Relaxed structures: I4/mcm SrS2(100) on R-3m Bi2Te3(0001)

3 cells of SrS2(100) on 8 of Bi2Te3(0001), with [001] along [10-10]; the film is strained by −0.3% and −4.0% in the plane and +2.6% along its normal. The learned potential PET-MAD placed the film on the substrate, for up to three pairs of terminations. DFT then relaxed up to 6 Å on each side of the interface, with the rest of the substrate held and the rest of the film rigid, and the same atoms of each slab alone.

The interface (48 Bi, 72 S, 36 Sr and 72 Te atoms), relaxed in r2SCAN+rVV10:
228
Lattice="0 7.6092 0 -17.5727 0 0 0 0 64" pbc="T T F"
Te -17.566 0.005 7.734
Te -13.172 0.005 7.734
Te -8.779 0.005 7.734
Te -4.386 0.005 7.734
Te -15.369 3.81 7.734
Te -10.976 3.81 7.734
Te -6.583 3.81 7.734
Te -2.189 3.81 7.734
Bi -15.369 1.273 9.442
Bi -10.976 1.273 9.442
Bi -6.583 1.273 9.442
Bi -2.19 1.273 9.442
Bi -17.566 5.078 9.442
Bi -13.173 5.078 9.442
Bi -8.78 5.078 9.442
Bi -4.386 5.078 9.442
Te -17.569 2.54 11.506
Te -13.176 2.54 11.506
Te -8.783 2.54 11.506
Te -4.39 2.54 11.506
Te -15.373 6.345 11.506
Te -10.979 6.345 11.506
Te -6.586 6.345 11.506
Te -2.193 6.345 11.506
Bi -13.18 0 13.542
Bi -8.786 0 13.542
Bi -4.393 0 13.542
Bi 0 0 13.542
Bi -15.376 3.805 13.542
Bi -10.983 3.805 13.542
Bi -6.59 3.805 13.542
Bi -2.197 3.805 13.542
Te -15.376 1.268 15.261
Te -10.983 1.268 15.261
Te -6.59 1.268 15.261
Te -2.197 1.268 15.261
Te -13.18 5.073 15.261
Te -8.786 5.073 15.261
Te -4.393 5.073 15.261
Te 0 5.073 15.261
Te -13.18 2.536 18.274
Te -8.786 2.536 18.274
Te -4.393 2.536 18.274
Te 0 2.536 18.274
Te -15.376 6.341 18.274
Te -10.983 6.341 18.274
Te -6.59 6.341 18.274
Te -2.197 6.341 18.274
Bi -13.18 0 19.993
Bi -8.786 0 19.993
Bi -4.393 0 19.993
Bi 0 0 19.993
Bi -15.376 3.805 19.993
Bi -10.983 3.805 19.993
Bi -6.59 3.805 19.993
Bi -2.197 3.805 19.993
Te -15.376 1.268 22.031
Te -10.983 1.268 22.031
Te -6.59 1.268 22.031
Te -2.197 1.268 22.031
Te -13.18 5.073 22.031
Te -8.786 5.073 22.031
Te -4.393 5.073 22.031
Te 0 5.073 22.031
Bi -13.18 2.536 24.069
Bi -8.786 2.536 24.069
Bi -4.393 2.536 24.069
Bi 0 2.536 24.069
Bi -15.376 6.341 24.069
Bi -10.983 6.341 24.069
Bi -6.59 6.341 24.069
Bi -2.197 6.341 24.069
Te -13.18 0 25.788
Te -8.786 0 25.788
Te -4.393 0 25.788
Te 0 0 25.788
Te -15.376 3.805 25.788
Te -10.983 3.805 25.788
Te -6.59 3.805 25.788
Te -2.197 3.805 25.788
Te -15.376 1.268 28.801
Te -10.983 1.268 28.801
Te -6.59 1.268 28.801
Te -2.197 1.268 28.801
Te -13.18 5.073 28.801
Te -8.786 5.073 28.801
Te -4.393 5.073 28.801
Te 0 5.073 28.801
Bi -13.18 2.536 30.52
Bi -8.786 2.536 30.52
Bi -4.393 2.536 30.52
Bi 0 2.536 30.52
Bi -15.376 6.341 30.52
Bi -10.983 6.341 30.52
Bi -6.59 6.341 30.52
Bi -2.197 6.341 30.52
Te -4.374 0.016 32.538
Te -15.396 3.771 32.515
Te -2.215 3.824 32.546
Te -8.774 7.571 32.518
Te -0.014 0.03 32.609
Te -10.956 3.765 32.574
Te -6.579 3.833 32.609
Te -13.21 7.574 32.578
Bi -15.383 1.192 34.648
Bi -10.963 1.208 34.583
Bi -6.588 1.3 34.565
Bi -2.211 1.284 34.637
Bi -13.209 5.018 34.578
Bi -8.788 4.993 34.647
Bi -4.387 5.082 34.639
Bi -0.006 5.109 34.57
Te -13.106 2.45 36.319
Te -8.789 2.461 36.307
Te -4.466 2.589 36.343
Te -0.012 2.551 36.333
Te -11.066 6.249 36.316
Te -15.368 6.276 36.311
Te -6.59 6.35 36.332
Te -2.132 6.396 36.344
S -4.144 0.421 38.948
S -9.983 0.489 38.974
S -15.865 0.584 39.008
S -2.554 4.234 38.951
S -14.285 4.282 38.969
S -8.411 4.389 39.009
Sr -12.136 2.397 39.839
Sr -6.269 2.4 39.8
Sr -12.132 6.201 39.831
Sr -0.428 6.206 39.8
Sr -0.43 2.406 39.886
Sr -6.271 6.209 39.888
S -14.374 0.501 40.493
S -8.517 0.534 40.489
S -2.679 0.464 40.464
S -15.752 4.335 40.484
S -9.897 4.311 40.5
S -4.021 4.267 40.466
S -17.31 0.484 42.122
S -11.442 0.495 42.123
S -5.578 0.514 42.129
S -12.832 4.302 42.124
S -6.962 4.287 42.124
S -1.12 4.318 42.129
Sr -15.067 2.399 42.878
Sr -9.209 2.402 42.885
Sr -3.346 2.398 42.883
Sr -15.063 6.208 42.882
Sr -9.204 6.205 42.879
Sr -3.352 6.204 42.881
S -12.863 0.499 43.675
S -7.006 0.502 43.674
S -1.154 0.492 43.678
S -17.262 4.306 43.672
S -11.408 4.304 43.674
S -5.542 4.296 43.676
S -15.791 0.497 45.262
S -9.933 0.497 45.262
S -4.076 0.497 45.262
S -14.339 4.304 45.257
S -8.481 4.304 45.257
S -2.624 4.304 45.257
Sr -12.136 2.401 46.019
Sr -6.279 2.401 46.019
Sr -0.421 2.401 46.019
Sr -12.134 6.203 46.018
Sr -6.276 6.203 46.018
Sr -0.419 6.203 46.018
S -14.331 0.495 46.779
S -8.473 0.495 46.779
S -2.615 0.495 46.779
S -15.793 4.303 46.781
S -9.936 4.303 46.781
S -4.078 4.303 46.781
S -17.268 0.499 48.388
S -11.41 0.499 48.388
S -5.553 0.499 48.388
S -12.862 4.301 48.393
S -7.005 4.301 48.393
S -1.147 4.301 48.393
Sr -15.063 2.398 49.149
Sr -9.205 2.398 49.149
Sr -3.347 2.398 49.149
Sr -15.065 6.205 49.149
Sr -9.207 6.205 49.149
Sr -3.35 6.205 49.149
S -12.865 0.499 49.912
S -7.007 0.499 49.912
S -1.15 0.499 49.912
S -17.259 4.3 49.91
S -11.402 4.3 49.91
S -5.544 4.3 49.91
S -15.81 0.499 51.49
S -9.952 0.499 51.49
S -4.094 0.499 51.49
S -14.314 4.305 51.488
S -8.456 4.305 51.488
S -2.599 4.305 51.488
Sr -12.134 2.4 52.301
Sr -6.277 2.4 52.301
Sr -0.419 2.4 52.301
Sr -12.131 6.204 52.3
Sr -6.274 6.204 52.3
Sr -0.416 6.204 52.3
S -14.374 0.498 53.028
S -8.516 0.498 53.028
S -2.658 0.498 53.028
S -15.749 4.304 53.028
S -9.891 4.304 53.028
S -4.034 4.304 53.028
S -17.37 0.499 54.734
S -11.512 0.499 54.734
S -5.655 0.499 54.734
S -12.75 4.303 54.74
S -6.892 4.303 54.74
S -1.035 4.303 54.74
Sr -15.062 2.4 55.309
Sr -9.204 2.4 55.309
Sr -3.346 2.4 55.309
Sr -15.061 6.205 55.308
Sr -9.203 6.205 55.308
Sr -3.345 6.205 55.308
S -12.969 0.498 56.261
S -7.111 0.498 56.261
S -1.254 0.498 56.261
S -17.152 4.304 56.265
S -11.294 4.304 56.265
S -5.436 4.304 56.265

The strained slab of I4/mcm SrS2(100) alone (72 S and 36 Sr atoms), relaxed in r2SCAN+rVV10:
108
Lattice="0 7.6092 0 -17.5727 0 0 0 0 30.72" pbc="T T F"
S -15.914 0.494 6.689
S -10.056 0.494 6.689
S -4.199 0.493 6.689
S -14.219 4.299 6.686
S -8.361 4.299 6.686
S -2.503 4.298 6.686
Sr -12.137 2.397 7.649
Sr -6.279 2.397 7.648
Sr -0.422 2.397 7.649
Sr -12.137 6.201 7.649
Sr -6.28 6.2 7.65
Sr -0.423 6.2 7.649
S -14.441 0.495 8.211
S -8.584 0.495 8.211
S -2.726 0.494 8.211
S -15.689 4.299 8.21
S -9.831 4.299 8.21
S -3.974 4.298 8.21
S -17.313 0.494 9.916
S -11.455 0.494 9.916
S -5.598 0.494 9.916
S -12.821 4.299 9.918
S -6.963 4.298 9.918
S -1.105 4.299 9.918
Sr -15.066 2.395 10.638
Sr -9.209 2.395 10.638
Sr -3.351 2.395 10.638
Sr -15.066 6.202 10.637
Sr -9.208 6.201 10.637
Sr -3.351 6.202 10.637
S -12.885 0.494 11.458
S -7.027 0.494 11.458
S -1.17 0.494 11.458
S -17.246 4.299 11.456
S -11.388 4.299 11.456
S -5.53 4.299 11.456
S -15.793 0.493 13.038
S -9.935 0.493 13.038
S -4.078 0.493 13.038
S -14.341 4.3 13.033
S -8.483 4.3 13.033
S -2.626 4.3 13.033
Sr -12.138 2.397 13.795
Sr -6.281 2.397 13.795
Sr -0.423 2.397 13.795
Sr -12.136 6.199 13.795
Sr -6.278 6.199 13.795
Sr -0.421 6.199 13.795
S -14.333 0.491 14.556
S -8.475 0.491 14.556
S -2.617 0.491 14.556
S -15.795 4.299 14.557
S -9.938 4.299 14.557
S -4.08 4.299 14.557
S -17.27 0.495 16.164
S -11.412 0.495 16.164
S -5.555 0.495 16.164
S -12.864 4.297 16.169
S -7.006 4.297 16.169
S -1.149 4.297 16.169
Sr -15.065 2.394 16.925
Sr -9.207 2.394 16.925
Sr -3.349 2.394 16.925
Sr -15.067 6.201 16.925
Sr -9.209 6.201 16.925
Sr -3.352 6.201 16.925
S -12.867 0.495 17.688
S -7.009 0.495 17.688
S -1.152 0.495 17.688
S -17.261 4.296 17.686
S -11.404 4.296 17.686
S -5.546 4.296 17.686
S -15.812 0.495 19.266
S -9.954 0.495 19.266
S -4.096 0.495 19.266
S -14.316 4.301 19.264
S -8.458 4.301 19.264
S -2.601 4.301 19.264
Sr -12.136 2.396 20.077
Sr -6.279 2.396 20.077
Sr -0.421 2.396 20.077
Sr -12.133 6.2 20.076
Sr -6.276 6.2 20.076
Sr -0.418 6.2 20.076
S -14.376 0.494 20.804
S -8.518 0.494 20.804
S -2.66 0.494 20.804
S -15.751 4.3 20.804
S -9.893 4.3 20.804
S -4.036 4.3 20.804
S -17.372 0.495 22.51
S -11.514 0.495 22.51
S -5.657 0.495 22.51
S -12.752 4.299 22.517
S -6.894 4.299 22.517
S -1.037 4.299 22.517
Sr -15.064 2.396 23.085
Sr -9.206 2.396 23.085
Sr -3.348 2.396 23.085
Sr -15.063 6.201 23.084
Sr -9.205 6.201 23.084
Sr -3.347 6.201 23.084
S -12.971 0.494 24.037
S -7.113 0.494 24.037
S -1.256 0.494 24.037
S -17.154 4.3 24.041
S -11.296 4.3 24.041
S -5.438 4.3 24.041
